Relaxed structures: amorphous SiO2/HfO2 with an oxide layer of 75% Cs and 25% Gd

Each slab has the added oxide between SiO2 below and HfO2 above. Learned potentials melted, quenched and relaxed it. DFT then relaxed only its middle, for up to 12 steps.

A slab (Cs6Gd2Hf24O102Si24), relaxed in r2SCAN:
158
Lattice="10.5 0 0 0 10.5 0 0 0 30" pbc="T T F"
O 3.967 4.629 5.032
O 3.258 1.998 5.268
O 1.226 3.705 5.324
O 4.621 7.228 5.365
Si 2.859 3.557 5.627
O 6.643 5.344 5.695
Si 5.016 5.669 5.779
O 6.356 9.007 6.03
O 9.648 1.973 6.096
O 9.304 4.615 6.075
O 8.404 7.239 6.133
O 3.869 9.921 6.084
Si 10.417 3.417 6.306
Si 4.815 8.59 6.299
O 8.76 9.915 6.257
Si 3.644 0.997 6.514
Si 8.084 5.656 6.46
Si 7.81 8.662 6.662
Si 8.967 0.831 7.045
O 5.014 1.647 7.103
O 2.965 3.715 7.239
O 4.716 5.544 7.357
O 7.546 1.38 7.603
O 2.458 1.23 7.656
O 0.539 3.223 7.825
O 4.599 8.04 7.829
O 2.336 6.853 8.013
O 8.011 5.58 8.089
Si 6.07 1.26 8.25
Si 2.073 2.758 8.191
O 9.85 0.458 8.339
Si 3.93 6.607 8.255
O 7.625 8.585 8.295
O 5.637 10.237 8.618
O 10.43 6.488 8.813
O 0.984 8.976 8.904
Si 1.252 7.369 9.097
Si 9.031 5.818 9.32
Si 6.485 9.027 9.414
Si 0.055 10.167 9.516
O 5.96 2.209 9.56
O 2.489 3.011 9.72
O 4.016 5.943 9.735
O 9.265 4.36 10.028
O 5.608 8.001 10.174
O 0.803 0.887 10.326
O 8.46 6.784 10.483
O 1.928 7.198 10.601
O 7.205 9.98 10.564
O 9.695 9.446 10.672
Cs 3.475 9.989 10.81
Si 5.949 2.502 11.148
Si 3.226 6.283 11.099
Si 2.881 3.328 11.26
O 4.473 3.103 11.509
O 7.234 3.429 11.537
Si 8.815 3.865 11.508
O 2.6 4.871 11.661
Si 0.517 1.521 11.811
O 9.786 2.599 11.906
O 6.02 1.186 12.076
Si 8.416 6.712 12.101
Si 6.745 10.242 12.091
O 1.923 2.308 12.153
O 4.117 7.002 12.236
Si 9.502 9.536 12.279
O 8.95 5.186 12.492
O 6.889 6.822 12.584
O 0.178 0.163 12.72
O 9.374 7.937 12.709
O 5.684 9.192 12.704
O 8.166 10.23 12.886
Si 5.484 7.581 13.008
O 5.319 7.394 14.566
Cs 5.9 4.491 15.029
O 5.913 0.658 15.468
Gd 5.836 9.131 16.091
Cs 9.271 0.634 16.352
Cs 2.448 0.737 16.444
Cs 2.58 6.732 16.498
Cs 9.289 6.681 16.539
Gd 5.919 1.906 17.243
O 0.65 8.909 17.203
O 7.648 8.886 17.188
O 4.268 3.353 17.284
O 7.55 3.372 17.278
O 4.101 9.02 17.252
O 5.994 0.169 18.736
O 2.234 4.955 19.026
O 9.583 4.96 19.026
O 9.393 10.25 19.013
O 2.233 2.419 19.109
O 9.585 2.422 19.104
O 2.453 7.707 19.117
O 9.347 7.714 19.113
Hf 0.638 9.027 19.13
O 2.384 10.244 19.052
Hf 3.896 3.651 19.228
Hf 7.926 3.654 19.219
O 5.887 7.917 19.158
Hf 7.71 9.064 19.212
O 5.909 2.847 19.349
Hf 4.058 9.046 19.253
Hf 0.658 3.771 19.624
O 4.383 5.351 20.232
O 7.429 5.351 20.224
Hf 2.384 1.042 20.635
Hf 9.419 1.032 20.627
Hf 5.929 1.196 20.598
Hf 2.396 6.395 20.593
Hf 9.412 6.406 20.589
O 4.247 0.013 20.719
Hf 5.908 6.611 20.663
O 0.642 10.47 20.812
O 7.589 10.493 20.761
O 4.035 2.532 21.03
O 7.778 2.531 21.025
O 0.656 5.216 21.001
O 0.655 7.697 20.983
O 4.107 7.755 21.092
O 7.698 7.756 21.083
O 0.663 2.477 21.151
O 9.408 1.35 22.723
O 2.413 1.35 22.728
O 5.91 1.352 22.726
O 2.412 6.6 22.727
O 5.906 6.601 22.728
O 9.411 6.599 22.724
O 2.413 3.877 22.919
O 5.907 3.878 22.921
O 9.412 3.875 22.919
O 2.413 9.127 22.92
O 5.909 9.129 22.918
O 9.41 9.127 22.919
Hf 0.663 2.761 23.207
Hf 4.16 2.76 23.211
Hf 7.659 2.761 23.208
Hf 0.661 8.012 23.205
Hf 4.161 8.01 23.209
Hf 7.66 8.012 23.208
Hf 2.413 0.096 24.311
Hf 5.911 0.098 24.31
Hf 9.412 0.1 24.308
Hf 2.412 5.347 24.31
Hf 5.91 5.346 24.312
Hf 9.412 5.347 24.307
O 0.657 1.392 24.68
O 4.164 1.391 24.686
O 7.663 1.391 24.683
O 0.664 4.199 24.734
O 4.159 4.197 24.741
O 7.66 4.197 24.734
O 0.658 6.641 24.677
O 4.16 6.64 24.684
O 7.662 6.638 24.678
O 4.162 9.448 24.737
O 7.66 9.449 24.734
O 0.663 9.451 24.732

A slab (Cs6Gd2Hf24O102Si24), relaxed in r2SCAN:
158
Lattice="10.5 0 0 0 10.5 0 0 0 31" pbc="T T F"
O 2.502 4.258 5.467
O 5.231 5.897 5.69
O 10.445 3.09 5.886
Si 3.899 4.96 6.117
O 7.493 2.953 6.311
O 7.966 6.501 6.346
O 4.702 3.563 6.445
Si 1.437 3.488 6.481
Si 9.06 3.06 6.826
Si 6.396 6.218 6.834
O 0.376 6.528 6.859
O 2.119 2.193 7.145
O 3.147 6.063 7.09
Si 6.14 3.351 7.194
Si 9.309 6.097 7.229
O 9.16 4.525 7.471
O 5.918 7.503 7.689
O 1.319 4.409 7.84
O 6.425 4.864 7.771
Si 1.668 5.991 7.78
O 9.197 1.808 7.86
O 5.834 2.175 8.263
O 5.696 10.062 8.428
O 3.481 0.656 8.509
Si 2.323 1.757 8.697
O 9.209 6.753 8.677
Si 6.169 8.598 8.849
Si 5.029 0.92 8.928
O 7.749 8.847 9.04
O 0.892 1.212 9.219
Si 9.854 1.72 9.342
O 1.892 6.64 9.26
O 3.026 2.851 9.705
O 9.9 3.316 9.724
Si 8.909 7.949 9.713
O 10.451 8.429 9.931
O 5.53 8.042 10.292
Si 0.892 7.167 10.407
O 4.998 1.245 10.527
O 9.187 0.951 10.604
O 0.087 5.813 10.813
Si 3.903 2.359 11.006
Si 10.136 4.28 10.99
O 8.403 7.606 11.203
O 1.704 7.768 11.626
O 4.66 3.56 11.73
O 0.826 3.521 11.796
O 8.752 4.319 11.802
Si 5.452 7.564 11.876
O 2.795 1.624 11.952
O 5.626 5.951 12.095
Si 9.307 0.863 12.248
Si 1.471 2.317 12.616
O 4.03 7.874 12.629
O 8.749 9.906 12.642
Si 8.215 8.335 12.66
O 0.37 1.116 12.779
Si 5.367 4.526 12.836
O 6.56 8.385 12.759
O 2.405 5.622 12.935
Si 2.522 7.277 12.927
O 8.455 2.013 13.016
Si 8.349 3.67 13.242
O 6.744 3.921 13.397
O 8.906 7.555 13.841
O 2.112 3.026 13.939
O 4.354 4.521 14.132
Si 2.704 4.578 14.188
O 1.842 7.799 14.263
O 9.284 4.246 14.388
Gd 0.008 6.242 14.75
Cs 3.035 10.329 14.82
O 2.001 5.074 15.509
Cs 6.92 0.735 15.662
O 10.182 7.082 16.556
Cs 7.111 7.598 16.718
Cs 10.006 2.665 16.955
O 6.737 3.109 16.967
Cs 3.737 2.642 17.079
Cs 3.286 7.443 17.108
Gd 10.368 9.019 17.431
O 5.015 10.242 17.581
O 1.598 10.23 17.745
O 8.661 10.237 17.764
Si 6.804 4.273 17.994
O 8.191 5.139 18.054
O 5.483 5.268 18.056
O 3.358 1.114 19.545
O 6.851 1.127 19.55
Hf 5.096 10.379 19.456
O 10.343 1.017 19.648
O 6.826 9.03 19.608
O 10.357 8.966 19.607
O 3.227 3.799 19.734
O 10.484 3.77 19.717
O 6.777 3.914 19.679
O 3.205 6.295 19.725
O 10.493 6.273 19.739
O 3.378 9.046 19.679
Hf 1.694 10.413 19.773
Hf 8.52 10.442 19.774
Hf 4.837 5.044 19.984
Hf 8.873 5.044 19.955
Hf 1.596 5.131 20.272
O 5.313 6.644 21.027
O 8.374 6.663 21
Hf 3.374 2.349 21.217
Hf 10.358 2.346 21.212
Hf 6.808 2.392 21.191
Hf 3.365 7.806 21.207
Hf 10.361 7.768 21.2
Hf 6.824 7.978 21.272
O 1.629 1.311 21.384
O 5.112 1.333 21.356
O 8.556 1.355 21.382
O 5.065 3.872 21.648
O 8.626 3.881 21.62
O 1.598 6.6 21.624
O 1.581 9.097 21.569
O 8.631 9.139 21.626
O 5.067 9.074 21.703
O 1.586 3.82 21.752
O 3.341 2.699 23.322
O 6.843 2.701 23.321
O 10.344 2.699 23.322
O 3.342 7.949 23.325
O 10.345 7.949 23.324
O 6.846 7.95 23.324
O 3.348 5.225 23.518
O 6.848 5.228 23.516
O 10.349 5.226 23.518
O 3.347 10.475 23.518
O 6.848 10.476 23.515
O 10.347 10.475 23.518
Hf 1.597 4.111 23.808
Hf 5.098 4.112 23.805
Hf 8.598 4.113 23.806
Hf 1.597 9.361 23.809
Hf 5.097 9.363 23.807
Hf 8.597 9.362 23.808
Hf 3.348 1.448 24.906
Hf 6.848 1.448 24.904
Hf 10.348 1.448 24.906
Hf 3.349 6.695 24.908
Hf 6.849 6.697 24.907
Hf 10.35 6.697 24.908
O 1.598 0.299 25.332
O 5.099 0.3 25.331
O 8.597 0.3 25.331
O 1.594 2.74 25.281
O 5.095 2.742 25.277
O 8.595 2.742 25.277
O 1.6 5.549 25.333
O 5.1 5.55 25.332
O 8.599 5.55 25.331
O 1.595 7.99 25.283
O 5.095 7.991 25.28
O 8.597 7.992 25.281

A slab (Cs6Gd2Hf24O102Si24), relaxed in r2SCAN:
158
Lattice="10.5 0 0 0 10.5 0 0 0 30" pbc="T T F"
O 4.016 4.548 5.268
O 9.2 5.596 5.34
O 5.059 8.904 5.349
O 1.372 5.433 5.387
O 3.246 7.139 5.447
O 6.581 5.103 5.474
O 7.426 7.683 5.513
O 5.934 2.507 5.632
O 7.062 10.428 5.586
O 8.515 2.015 5.735
O 2.529 9.743 5.726
O 0.161 3.307 5.908
Si 5.436 4.038 5.939
Si 2.9 5.617 5.855
Si 7.759 6.128 5.922
O 0.315 0.647 6.038
Si 3.629 8.592 6.019
Si 6.535 8.962 6.015
Si 0.003 4.905 6.061
Si 7.073 1.446 6.165
Si 9.963 1.967 6.438
Si 1.467 10.311 6.811
O 2.956 5.472 7.481
O 7.894 6.068 7.533
O 0.84 8.974 7.529
O 5.168 4.098 7.555
O 10.377 5.223 7.66
O 3.792 8.636 7.655
O 6.391 8.9 7.654
O 7.075 1.338 7.784
O 2.117 0.875 7.885
O 5.305 6.587 8.014
O 9.82 1.981 8.058
Si 4.356 5.309 8.279
O 4.625 1.343 8.363
Si 5.158 8.145 8.396
Si 9.157 5.873 8.513
Si 3.243 0.931 9.012
O 9.605 7.42 8.962
Si 10.474 8.816 8.957
Si 6.085 1.552 9.054
O 9.704 10.251 9.347
O 6.334 3.101 9.456
Si 9.703 1.417 9.575
O 8.678 4.842 9.66
O 3.28 9.997 9.754
O 4.391 5.125 9.902
O 5.288 8.273 9.958
O 2.853 2.012 10.128
Si 7.631 3.701 10.2
O 1.038 8.585 10.167
O 8.521 2.312 10.319
O 6.196 0.642 10.4
O 0.372 1.789 10.645
Si 2.306 9.305 10.832
Si 1.826 1.62 11.32
O 6.807 4.558 11.348
Si 5.221 5.064 11.328
Si 4.824 8.088 11.477
O 3.182 8.179 11.601
O 1.869 0.042 11.794
Si 5.937 0.445 12.05
O 5.256 6.596 11.953
O 4.407 4.107 12.309
O 5.432 9.353 12.259
O 4.646 1.426 12.379
O 2.28 2.568 12.535
Si 3.878 2.732 13.012
O 7.117 0.644 13.055
Cs 10.112 3.136 13.967
Cs 10.24 7.577 14.419
Cs 3.044 9.6 14.392
O 4.04 2.88 14.571
O 9.663 0.106 14.867
O 1.682 1.506 15.099
Gd 7.561 10.067 15.121
Cs 6.789 3.476 15.737
O 5.381 9.622 15.702
O 7.937 8.063 15.769
O 1.631 4.292 16.065
Hf 0.396 0.579 16.299
Hf 2.861 2.651 16.288
Cs 4.83 6.776 16.285
O 1.245 9.272 16.531
O 9.938 5.954 16.67
O 9.6 2.04 17.018
O 7.25 0.723 17.077
O 4.565 1.679 17.148
Si 0.877 5.347 17.081
O 1.926 6.606 17.303
Hf 5.519 10.364 17.449
O 1.785 1.548 17.578
Gd 8.349 7.329 17.786
O 3.307 3.639 18.233
O 6.698 5.796 18.287
Hf 1.526 8.353 18.287
O 3.417 9.266 18.445
O 0.563 4.447 18.47
O 6.621 8.856 18.47
O 10.1 9.084 18.543
O 6.797 3.113 18.595
Hf 8.58 2.1 18.678
Hf 4.803 2.573 19.095
Hf 1.584 2.733 19.203
O 5.399 0.612 19.541
O 0.011 1.499 19.582
O 8.201 0.573 19.823
O 0.971 6.918 19.76
Hf 7.119 4.76 19.907
O 8.678 6.119 19.919
Cs 3.824 6.245 19.92
O 3.133 1.659 19.997
Hf 10.082 10.129 20.223
Hf 3.498 10.201 20.231
O 8.734 3.565 20.306
Hf 10.468 5.372 20.274
Hf 6.821 9.665 20.25
O 1.584 9.463 20.446
O 5.31 3.805 20.615
O 1.417 3.878 20.813
O 8.579 8.843 20.821
O 4.997 8.922 20.825
O 3.337 4.984 22.371
O 6.839 4.985 22.37
O 10.337 4.984 22.37
O 3.336 10.236 22.383
O 6.838 10.235 22.381
O 10.335 10.236 22.386
O 3.337 2.455 22.57
O 6.834 2.457 22.571
O 10.335 2.457 22.572
O 3.337 7.71 22.575
O 6.835 7.709 22.574
O 10.337 7.709 22.576
Hf 1.587 3.571 22.852
Hf 5.086 3.57 22.854
Hf 8.585 3.571 22.853
Hf 1.587 8.824 22.867
Hf 5.087 8.822 22.865
Hf 8.586 8.823 22.866
Hf 3.336 0.987 23.965
Hf 6.836 0.985 23.964
Hf 10.335 0.989 23.966
Hf 3.336 6.232 23.957
Hf 6.835 6.232 23.957
Hf 10.335 6.231 23.957
O 1.586 4.936 24.327
O 5.087 4.936 24.327
O 8.589 4.937 24.327
O 1.587 10.19 24.342
O 5.09 10.188 24.339
O 8.584 10.19 24.341
O 1.586 2.132 24.382
O 5.084 2.13 24.385
O 8.584 2.132 24.383
O 1.586 7.376 24.386
O 5.085 7.376 24.387
O 8.584 7.377 24.386

A slab (Cs6Gd2Hf24O102Si24), relaxed in r2SCAN:
158
Lattice="10.5 0 0 0 10.5 0 0 0 30" pbc="T T F"
O 4.233 2.712 5.146
O 6.726 3.791 5.076
O 1.91 1.123 5.536
O 9.252 4.657 5.572
O 4.84 5.424 5.74
Si 5.255 3.833 5.761
O 0.233 6.815 5.889
O 0.331 9.541 5.911
Si 3.357 1.663 6.062
Si 7.985 3.82 6.104
O 4.16 0.255 6.29
O 8.288 2.269 6.423
O 8.543 8.26 6.365
Si 10.364 5.351 6.528
Si 10.164 8.204 6.524
Si 1.011 0.326 6.637
O 1.026 4.237 6.671
O 6.202 9.382 6.764
O 4.175 7.852 6.896
Si 4.406 6.244 7.106
Si 4.647 9.438 7.143
O 10.489 1.35 7.343
O 2.946 2.609 7.343
O 5.408 3.419 7.358
Si 7.622 9.087 7.418
O 7.623 4.59 7.495
O 3.037 5.492 7.497
Si 8.918 1.454 7.661
Si 2.288 4.052 7.672
O 8.337 10.475 7.755
O 1.908 10.267 7.862
O 9.9 5.67 8.06
O 10.433 8.205 8.139
Si 6.268 4.406 8.348
O 5.475 5.844 8.315
O 4.267 9.809 8.684
O 7.386 8.302 8.803
O 8.599 2.178 9.059
Si 10.288 6.881 9.066
Si 2.793 10.305 9.239
O 1.916 4.079 9.271
O 3.114 1.308 9.848
O 6.633 3.726 9.794
O 1.164 6.561 9.81
Si 7.763 2.659 10.336
O 9.203 7.129 10.251
Si 7.805 7.95 10.29
O 1.982 9.48 10.338
Si 1.734 5.2 10.443
O 6.665 6.98 10.887
O 7.091 1.384 11.134
O 8.05 9.331 11.114
O 1.023 2.057 11.237
Si 2.789 1.896 11.321
O 8.931 3.29 11.269
O 3.031 5.635 11.28
O 0.639 4.617 11.525
O 3.613 3.219 11.709
Si 10.46 3.183 11.839
Si 7.665 0.129 12.02
Gd 0.998 10.296 12.091
Si 5.878 6.786 12.283
O 2.845 0.761 12.434
O 5.289 5.303 12.424
Si 3.72 4.697 12.462
O 9.085 0.627 12.647
O 4.877 8.058 12.665
O 6.66 10.073 13.171
O 10.295 2.835 13.41
O 6.967 7.302 13.459
Si 6.014 8.672 13.755
O 3.114 4.801 13.896
Si 9.771 1.363 14.076
O 0.522 0.337 14.178
Cs 9.41 5.886 14.296
Cs 2.71 7.455 14.842
O 5.532 8.734 15.246
O 8.857 1.624 15.298
Cs 6.029 1.482 16.125
Cs 6.133 5.143 16.34
Cs 0.876 3.556 16.647
O 8.865 6.405 16.885
Cs 0.904 10.1 16.93
O 4.099 7.005 17.213
O 4.006 10.028 17.338
Hf 5.451 8.633 17.355
O 7.186 9.787 17.463
O 6.67 7.47 18.574
Hf 8.58 6.557 18.738
O 7.564 1.69 18.791
O 10.002 1.429 18.927
O 7.484 4.786 18.875
O 2.308 4.85 18.903
Hf 8.441 10.334 18.877
O 2.216 1.625 19
O 4.675 1.684 18.963
O 4.808 4.822 19.021
O 10.027 4.84 19.014
O 9.606 8.513 18.973
Hf 3.628 6.502 19.111
O 4.497 8.513 19.258
Hf 3.583 10.477 19.271
Hf 8.688 3.233 19.467
Hf 3.447 3.241 19.572
O 1.841 7.009 20.021
O 1.778 9.914 20.034
O 7.226 9.868 20.32
Hf 0.769 1.43 20.498
Hf 0.856 5.054 20.483
Gd 6.173 1.446 20.561
Hf 6.196 4.947 20.581
Hf 6.087 8.207 20.588
Hf 0.435 8.462 20.571
O 7.301 6.647 20.823
O 1.938 3.269 20.883
O 7.373 3.337 20.929
O 9.999 3.125 21.008
O 4.676 6.593 20.959
O 10.026 6.647 21.014
O 4.595 10.281 21.033
O 9.954 10.275 21.042
O 4.724 3.308 21.099
O 0.625 1.459 22.69
O 5.874 1.462 22.689
O 0.622 4.95 22.691
O 5.873 4.952 22.691
O 0.62 8.451 22.688
O 5.87 8.456 22.686
O 3.347 1.452 22.89
O 8.595 1.454 22.884
O 3.344 4.95 22.891
O 8.595 4.953 22.887
O 3.342 8.448 22.884
O 8.593 8.454 22.878
Hf 4.461 3.202 23.178
Hf 9.711 3.203 23.174
Hf 4.456 6.7 23.174
Hf 9.707 6.702 23.171
Hf 4.456 10.2 23.172
Hf 9.708 10.204 23.17
Hf 1.872 1.449 24.277
Hf 7.122 1.452 24.274
Hf 1.871 4.947 24.279
Hf 7.122 4.952 24.276
Hf 1.87 8.446 24.275
Hf 7.121 8.452 24.27
O 0.574 6.699 24.646
O 5.826 6.707 24.645
O 0.574 10.204 24.644
O 5.825 10.206 24.643
O 0.578 3.202 24.652
O 3.02 3.198 24.703
O 5.828 3.205 24.653
O 8.27 3.201 24.697
O 3.015 6.7 24.701
O 8.267 6.706 24.696
O 3.015 10.194 24.697
O 8.267 10.2 24.695

A slab (Cs6Gd2Hf24O102Si24), relaxed in r2SCAN:
158
Lattice="10.5 0 0 0 10.5 0 0 0 31" pbc="T T F"
O 2.177 1.953 5.314
O 4.917 3.121 5.576
O 10.025 1.533 5.732
O 7.594 2.522 5.828
O 1.139 9.95 5.834
O 7.888 10.375 5.961
Si 1.027 1.058 6.092
Si 3.613 2.255 6.087
O 4.228 0.771 6.26
Si 8.544 1.323 6.376
Si 6.32 3.353 6.413
O 6.665 4.953 6.42
O 7.317 7.693 6.358
O 0.892 7.412 6.572
O 9.104 5.886 6.693
O 3.289 8.769 6.712
O 0.946 4.78 6.914
Si 1.653 8.799 6.881
Si 7.544 6.204 7
Si 7.343 9.203 6.961
Si 0.102 6.146 7.222
Si 4.272 9.977 7.23
O 3.107 3.1 7.387
O 5.803 9.532 7.352
O 1.308 1.248 7.697
O 6.145 2.661 7.891
Si 2.081 4.221 7.922
O 8.712 1.345 8.021
O 8.376 9.32 8.241
O 3.034 5.487 8.277
O 1.35 9.315 8.422
O 3.615 0.023 8.615
O 7.179 6.339 8.579
Si 2.012 0.276 8.809
O 10.498 6.438 8.802
Si 8.544 0.18 9.145
O 1.16 3.395 9.113
Si 5.588 3.172 9.382
O 4.168 3.873 9.808
Si 3.637 5.446 9.776
O 9.894 0.734 9.913
O 6.704 4.197 9.901
Si 0.502 2.109 10.022
Si 6.585 5.823 10.011
O 4.989 6.31 10.005
O 1.809 1.074 10.193
O 7.382 0.063 10.261
O 5.528 1.845 10.318
Si 0.711 6.555 10.354
O 2.37 5.983 10.604
O 0.728 7.982 11.003
O 10.396 5.395 11.094
Si 6.255 0.737 11.161
O 10.351 2.77 11.303
O 7.165 6.271 11.417
Cs 3.449 8.584 11.996
Si 10.206 4.197 12.166
O 8.59 4.298 12.496
O 5.908 0.243 12.567
Cs 9.157 9.383 12.7
Si 7.788 5.695 12.904
O 0.655 4.131 13.399
O 8.639 6.863 13.484
Cs 3.329 3.122 13.93
O 6.58 5.102 13.863
Cs 0.846 6.973 14.255
Cs 8.6 2.542 14.904
O 4.544 5.697 15.335
Si 6.128 5.216 15.472
O 2.058 5.021 16.001
O 9.876 5.247 16.086
O 6.176 3.793 16.246
O 7.068 6.309 16.188
Si 3.393 5.841 16.509
O 0.665 2.851 16.581
O 3.82 2.611 16.659
Si 0.671 4.475 16.694
O 2.987 7.375 16.686
O 2.314 10.467 16.884
O 10.191 8.125 16.961
Cs 5.44 9.278 17.111
O 8.998 0.183 17.286
Hf 8.669 6.336 17.388
Hf 2.283 1.727 17.583
O 3.963 5.088 17.834
Si 9.2 9.18 17.828
O 7.912 8.205 17.931
Hf 5.243 3.125 18.029
Gd 1.685 8.663 17.953
O 8.023 4.61 18.217
O 0.58 4.84 18.272
Gd 9.169 2.254 18.372
O 6.844 1.929 18.685
O 0.721 1.604 18.923
O 3.82 1.834 18.988
O 9.998 9.175 19.303
O 9.146 6.428 19.599
O 2.328 7.212 19.562
O 5.304 7.286 19.556
O 5.614 4.474 19.691
Hf 3.915 5.769 19.785
O 2.202 9.964 19.936
O 5.507 10.119 20.03
O 9.029 1.089 20.241
Hf 0.456 5 20.247
Hf 7.592 4.983 20.151
O 2.352 4.587 20.434
Hf 7.056 0.817 20.523
O 9.245 3.789 20.468
Hf 0.484 0.57 20.655
Hf 3.843 0.77 20.746
O 5.563 2.034 21.042
Hf 9.217 8.051 21.036
O 2.069 1.777 21.181
Hf 5.649 8.313 21.159
O 7.587 9.258 21.156
Hf 2.218 8.282 21.285
O 7.395 6.622 21.439
O 0.402 6.62 21.47
O 3.894 6.742 21.574
O 0.358 9.209 21.634
O 3.893 9.339 21.719
O 7.366 4.119 22.201
O 0.431 4.088 22.317
O 3.956 4.075 22.44
O 0.065 1.515 22.565
O 7.522 1.578 22.574
O 3.923 1.588 22.691
Hf 2.238 3.092 22.753
Hf 5.636 3.054 22.831
Hf 9.152 3.059 22.812
O 2.135 7.533 23.218
O 5.637 7.532 23.213
O 9.15 7.528 23.217
Hf 0.407 5.995 23.417
Hf 3.907 5.998 23.415
Hf 7.412 5.996 23.415
O 2.156 5.009 23.914
O 5.657 5.012 23.912
O 9.156 5.005 23.922
O 2.14 10.103 23.895
O 5.646 10.104 23.883
O 9.14 10.099 23.898
Hf 0.386 0.701 24.442
Hf 3.888 0.704 24.432
Hf 7.389 0.703 24.444
O 2.146 2.039 24.597
O 5.645 2.039 24.599
O 9.147 2.035 24.615
Hf 2.143 8.435 25.024
Hf 5.644 8.44 25.018
Hf 9.146 8.431 25.025
O 0.397 7.181 25.162
O 3.897 7.184 25.156
O 7.397 7.186 25.153
O 0.392 9.621 25.744
O 3.899 9.626 25.735
O 7.386 9.624 25.744

A slab (Cs6Gd2Hf24O102Si24), relaxed in r2SCAN:
158
Lattice="10.5 0 0 0 10.5 0 0 0 30" pbc="T T F"
O 7.251 0.693 5.175
O 0.292 7.362 5.206
O 4.544 0.043 5.259
O 1.915 9.595 5.33
O 9.718 9.804 5.291
O 3.735 7.748 5.4
O 5.562 2.706 5.649
O 0.119 4.393 5.623
Si 5.759 1.071 5.812
Si 0.486 8.895 5.775
Si 3.477 9.357 5.781
Si 8.717 0.44 5.907
O 9.642 1.796 5.905
O 4.323 5.068 5.905
Si 0.344 5.976 6.102
Si 3.5 6.407 6.362
Si 5.507 4.121 6.521
Si 10.071 3.192 6.618
O 1.92 6.02 6.58
O 6.832 5.11 6.652
O 9.479 6.137 7.032
O 5.866 0.78 7.408
O 8.721 3.647 7.382
O 0.529 8.757 7.409
O 3.595 9.379 7.409
O 8.28 10.356 7.378
Si 8.234 5.179 7.519
O 0.654 3.058 7.834
O 4.152 6.838 7.789
O 6.113 8.684 7.795
O 5.189 3.599 8.029
O 3.048 1.96 8.055
Si 6.819 10.139 8.061
Si 4.563 8.34 8.213
O 0.574 0.648 8.405
Si 1.494 1.963 8.643
Si 4.469 2.339 8.755
Si 0.458 9.596 8.781
O 8.004 5.575 9.07
O 9.612 9.146 9.58
O 6.959 10.434 9.626
O 4.371 8.764 9.722
O 1.68 9.165 9.76
O 4.821 1.93 10.175
O 1.612 2.331 10.191
O 8.201 3.394 10.411
Si 8.178 5.021 10.607
O 8.11 7.491 11.117
Si 9.232 8.657 11.104
Si 6.995 0.034 11.251
Si 4.597 8.693 11.319
Cs 2.347 5.565 11.394
Si 1.622 9.229 11.4
O 9.535 5.307 11.484
O 5.339 7.297 11.536
O 9.999 1.782 11.595
O 6.923 5.393 11.59
Si 1.12 1.78 11.666
Si 8.563 2.513 11.727
O 7.286 1.505 11.848
O 0.228 8.432 11.8
O 8.369 9.84 11.786
O 5.575 9.921 11.788
O 1.54 0.246 11.851
O 3.063 8.645 11.933
Si 6.856 6.962 12.155
O 1.926 2.643 12.711
Cs 5.154 3.152 12.928
O 8.625 3.439 13.047
Si 9.495 4.88 13.151
O 0.56 4.633 13.394
O 6.868 7.524 13.6
Si 1.711 3.644 14.072
O 3.034 4.499 14.207
O 8.852 5.848 14.173
Cs 8.884 0.639 14.858
O 1.093 2.818 15.255
O 1.24 10.306 15.461
Gd 8.054 7.408 15.723
Cs 3.941 9.47 15.919
O 7.172 9.408 16.216
Cs 1.741 6.28 16.543
Hf 1.217 1.277 16.632
Cs 5.062 3.68 16.597
O 3.118 1.598 17.191
O 6.516 7.012 17.202
O 9.847 1.579 17.251
O 9.566 7.28 17.27
Hf 6.714 9.14 18.1
O 5.315 0.005 18.7
O 1.244 0.383 18.764
O 1.187 2.911 18.88
O 4.766 5.131 18.916
O 8.084 5.302 19.023
O 0.847 5.711 19.023
O 7.998 10.489 18.99
Hf 6.266 6.342 19.139
Hf 2.859 1.731 19.21
Hf 9.996 1.717 19.217
O 4.774 2.524 19.215
O 8.079 2.578 19.166
Hf 9.622 6.664 19.162
O 5.3 8.095 19.273
O 7.732 7.942 19.516
Hf 6.465 1.534 19.674
O 10.026 8.264 20.343
Hf 1.206 4.421 20.519
Gd 1.33 9.421 20.493
O 3.057 8.262 20.628
Hf 4.556 9.389 20.616
O 2.818 3.063 20.734
O 9.992 3.132 20.716
Hf 4.544 4.148 20.657
Hf 8.2 4.093 20.665
Hf 8.451 9.46 20.678
O 3.184 0.404 20.807
O 9.876 0.386 20.949
O 6.488 0.056 21.106
O 6.428 3.004 21.055
O 2.947 5.461 21.13
O 6.388 5.617 21.064
O 9.797 5.596 21.087
O 1.197 4.415 22.718
O 4.696 4.413 22.716
O 8.194 4.416 22.719
O 1.198 9.666 22.715
O 4.695 9.662 22.717
O 8.194 9.665 22.714
O 1.197 1.692 22.911
O 4.696 1.689 22.911
O 8.195 1.692 22.91
O 1.195 6.941 22.909
O 4.696 6.938 22.911
O 8.195 6.94 22.91
Hf 2.945 0.575 23.202
Hf 6.445 0.575 23.201
Hf 9.945 0.578 23.198
Hf 2.944 5.824 23.199
Hf 6.444 5.824 23.202
Hf 9.944 5.826 23.202
Hf 1.197 3.161 24.302
Hf 4.696 3.16 24.3
Hf 8.196 3.16 24.302
Hf 1.197 8.411 24.298
Hf 4.696 8.408 24.3
Hf 8.196 8.411 24.298
O 2.946 2.011 24.729
O 6.446 2.011 24.727
O 9.946 2.013 24.726
O 2.946 4.452 24.673
O 6.443 4.451 24.674
O 9.945 4.454 24.675
O 2.945 7.26 24.724
O 6.446 7.261 24.727
O 9.946 7.263 24.726
O 2.945 9.701 24.674
O 6.446 9.702 24.673
O 9.945 9.704 24.668
